Relaxed crystal structures

Sr4CuO5 (R-3m), relaxed in r2SCAN:
{"group": "R-3m", "cell": {"a": 3.636, "c": 45.615}, "sites": [["Sr", "6c", 0, 0, 0.1994], ["Sr", "6c", 0, 0, 0.4004], ["Cu", "3a", 0, 0, 0], ["O", "3b", 0, 0, 0.5], ["O", "6c", 0, 0, 0.0378], ["O", "6c", 0, 0, 0.1014]]}

Sr4CuO5 (Immm), relaxed in r2SCAN:
{"group": "Immm", "cell": {"a": 3.563, "b": 3.814, "c": 22.969}, "sites": [["Cu", "2a", 0, 0, 0], ["O", "2d", 0, 0.5, 0], ["O", "4i", 0, 0, 0.086], ["Sr", "4i", 0, 0, 0.4182], ["Sr", "4i", 0, 0, 0.1946], ["O", "4i", 0, 0, 0.3059]]}

Sr4CuO5 (I-4), relaxed in r2SCAN:
{"group": "I-4", "cell": {"a": 9.384, "c": 3.573}, "sites": [["Cu", "2a", 0, 0, 0], ["O", "2c", 0, 0.5, 0.25], ["O", "8g", 0.1826, 0.1064, 0.0139], ["Sr", "8g", 0.2712, 0.9243, 0.5034]]}

Sr4CuO5 (C2/m), relaxed in r2SCAN:
{"group": "I2/m", "cell": {"a": 9.759, "b": 3.718, "c": 9.682, "beta": 94.36}, "sites": [["Cu", "2a", 0, 0, 0], ["O", "2b", 0, 0.5, 0], ["O", "4i", 0.0898, 0, 0.2077], ["O", "4i", 0.2467, 0, 0.9102], ["Sr", "4i", 0.2436, 0.5, 0.0868], ["Sr", "4i", 0.0898, 0.5, 0.7677]]}

Sr4CuO5 (Pmmn), relaxed in r2SCAN:
{"group": "Pmmn", "origin": 2, "cell": {"a": 3.563, "b": 3.813, "c": 91.909}, "sites": [["Cu", "2a", 0.25, 0.25, 0.0346], ["Cu", "2a", 0.25, 0.25, 0.8961], ["Cu", "2a", 0.25, 0.25, 0.1732], ["Cu", "2a", 0.25, 0.25, 0.7576], ["O", "2b", 0.25, 0.75, 0.0346], ["O", "2b", 0.25, 0.75, 0.8961], ["O", "2b", 0.25, 0.75, 0.1732], ["O", "2b", 0.25, 0.75, 0.7575], ["O", "2a", 0.25, 0.25, 0.0131], ["O", "2a", 0.25, 0.25, 0.0562], ["O", "2a", 0.25, 0.25, 0.9176], ["O", "2a", 0.25, 0.25, 0.8746], ["O", "2a", 0.25, 0.25, 0.1517], ["O", "2a", 0.25, 0.25, 0.1947], ["O", "2a", 0.25, 0.25, 0.7791], ["O", "2a", 0.25, 0.25, 0.7361], ["Sr", "2a", 0.25, 0.25, 0.9858], ["Sr", "2a", 0.25, 0.25, 0.945], ["Sr", "2a", 0.25, 0.25, 0.0835], ["Sr", "2a", 0.25, 0.25, 0.1243], ["Sr", "2a", 0.25, 0.25, 0.8472], ["Sr", "2a", 0.25, 0.25, 0.8064], ["Sr", "2a", 0.25, 0.25, 0.222], ["Sr", "2a", 0.25, 0.25, 0.2629], ["Sr", "2a", 0.25, 0.25, 0.7089], ["O", "2a", 0.25, 0.25, 0.291], ["Sr", "2a", 0.25, 0.25, 0.3189], ["O", "2a", 0.25, 0.25, 0.6811], ["Sr", "2a", 0.25, 0.25, 0.6533], ["O", "2a", 0.25, 0.25, 0.3467], ["Sr", "2a", 0.25, 0.25, 0.3746], ["O", "2a", 0.25, 0.25, 0.6254], ["Sr", "2a", 0.25, 0.25, 0.5975], ["O", "2a", 0.25, 0.25, 0.4025], ["Sr", "2a", 0.25, 0.25, 0.4303], ["O", "2a", 0.25, 0.25, 0.5697], ["Sr", "2a", 0.25, 0.25, 0.5418], ["O", "2a", 0.25, 0.25, 0.4582], ["Sr", "2a", 0.25, 0.25, 0.4861], ["O", "2a", 0.25, 0.25, 0.5139]]}

Sr4CuO5 (P42/mmc), relaxed in r2SCAN:
{"group": "P4_2/mmc", "cell": {"a": 3.695, "c": 23.039}, "sites": [["Cu", "2c", 0, 0.5, 0], ["O", "2a", 0, 0, 0], ["O", "4i", 0, 0.5, 0.087], ["Sr", "4i", 0, 0.5, 0.4178], ["Sr", "4i", 0, 0.5, 0.1947], ["O", "4i", 0, 0.5, 0.3061]]}

Sr4CuO5 (P2/m), relaxed in r2SCAN:
{"group": "P2/m", "cell": {"a": 9.106, "b": 3.523, "c": 9.828, "beta": 96.51}, "sites": [["Cu", "2m", 0.207, 0, 0.0935], ["O", "1a", 0, 0, 0], ["O", "2m", 0.4073, 0, 0.1841], ["O", "2m", 0.2761, 0, 0.9138], ["O", "2m", 0.1212, 0, 0.2754], ["O", "1g", 0.5, 0, 0.5], ["O", "2n", 0.8168, 0.5, 0.4028], ["Sr", "1e", 0.5, 0.5, 0], ["Sr", "2n", 0.0697, 0.5, 0.8349], ["Sr", "2n", 0.3185, 0.5, 0.3565], ["Sr", "2m", 0.6491, 0, 0.3148], ["Sr", "1c", 0, 0, 0.5]]}

Sr4CuO5 (Immm), relaxed in HSE06:
{"group": "Immm", "cell": {"a": 3.557, "b": 3.807, "c": 23.033}, "sites": [["Cu", "2a", 0, 0, 0], ["O", "2d", 0, 0.5, 0], ["O", "4i", 0, 0, 0.0863], ["Sr", "4i", 0, 0, 0.4174], ["Sr", "4i", 0, 0, 0.1948], ["O", "4i", 0, 0, 0.3057]]}

Sr4CuO5 (Cmcm), relaxed in HSE06:
{"group": "Cmcm", "cell": {"a": 3.613, "b": 47.292, "c": 3.765}, "sites": [["Cu", "4c", 0, 0.0216, 0.25], ["O", "4c", 0, 0.9806, 0.25], ["O", "4c", 0, 0.0627, 0.25], ["Sr", "4c", 0, 0.4402, 0.25], ["Sr", "4c", 0, 0.115, 0.25], ["O", "4c", 0, 0.3855, 0.25], ["O", "4c", 0, 0.169, 0.25], ["Sr", "4c", 0, 0.3311, 0.25], ["Sr", "4c", 0, 0.223, 0.25], ["O", "4c", 0, 0.2771, 0.25]]}
